Computed properties of Mg5AgIn4 (P4/mmm)

The starting structure is a guess, made by putting other elements into another crystal's structure, and relaxing or resizing it with learned potentials.

Our DFT code relaxed the cell in r2SCAN, with our DFT code's soft PAW datasets, plane waves to 500 eV, Gaussian smearing of 0.1 eV. A copy was also relaxed with PBEsol (our DFT code) and the machine-learned potential PET-OMat-S.

Computing times, on virtual CPUs of a shared AMD EPYC server
Method | k-points | One run
r2SCAN (our DFT code) | 10×10×2 | 64 s on 1 CPU
r2SCAN (VASP) | 10×10×2 | not given
PBEsol (our DFT code) | 10×10×2 | 40 s on 1 CPU
r2SCAN-L (VASP) | 10×10×2 | not given
r2SCAN+SOC (our DFT code) | 10×10×2 | 66 s on 2 CPUs
HSE06 (our DFT code) | 10×10×2 | 45 s on 8 CPUs
HSEsol (VASP) | 10×10×2 | not given
PET-OMat-S | n/a | under 1 s on 1 CPU
One run is the wall time to compute the 10-atom cell from scratch, at fixed geometry with those k-points, plus any analysis of its bands, orbitals and charges, which differs between methods. HSEsol (VASP) takes its exact exchange from every second k-point along each axis.

The density of states is a broadened average over interpolated bands, and can be 20% or more from the value at the Fermi level itself.

The crystal is tetragonal (P4/mmm). Its primitive cell in JSON:
{"lattice_angstrom": [[3.2824, 0.0, 0.0], [0.0, 3.2824, 0.0], [0.0, 0.0, 20.2589]], "species": ["Mg", "Mg", "Mg", "Mg", "Mg", "Ag", "In", "In", "In", "In"], "fractional": [[0.0, 0.0, 0.0], [0.0, 0.0, 0.2111], [0.0, 0.0, 0.7889], [0.0, 0.0, 0.4183], [0.0, 0.0, 0.5817], [0.5, 0.5, 0.5], [0.5, 0.5, 0.1056], [0.5, 0.5, 0.8944], [0.5, 0.5, 0.3146], [0.5, 0.5, 0.6854]]}

Property | r2SCAN | PBEsol | PET-OMat-S
Formation energy (eV/atom) | −0.144 | −0.144 | −0.129
Volume per atom (Å³) | 21.83 | 21.56 | 22.47
Bulk modulus (GPa) | n/a | 48 | 45
Density of states at E_F (states/eV per atom) | 0.35 | 0.38 | n/a
Shear modulus (GPa) | n/a | 11 | 14
Debye temperature from elasticity (K) | n/a | 175 | 198

It has no band gap in r2SCAN. It has none in HSE06 or HSEsol either.

At 0 K, PBEsol finds no imaginary vibration at the zone centre.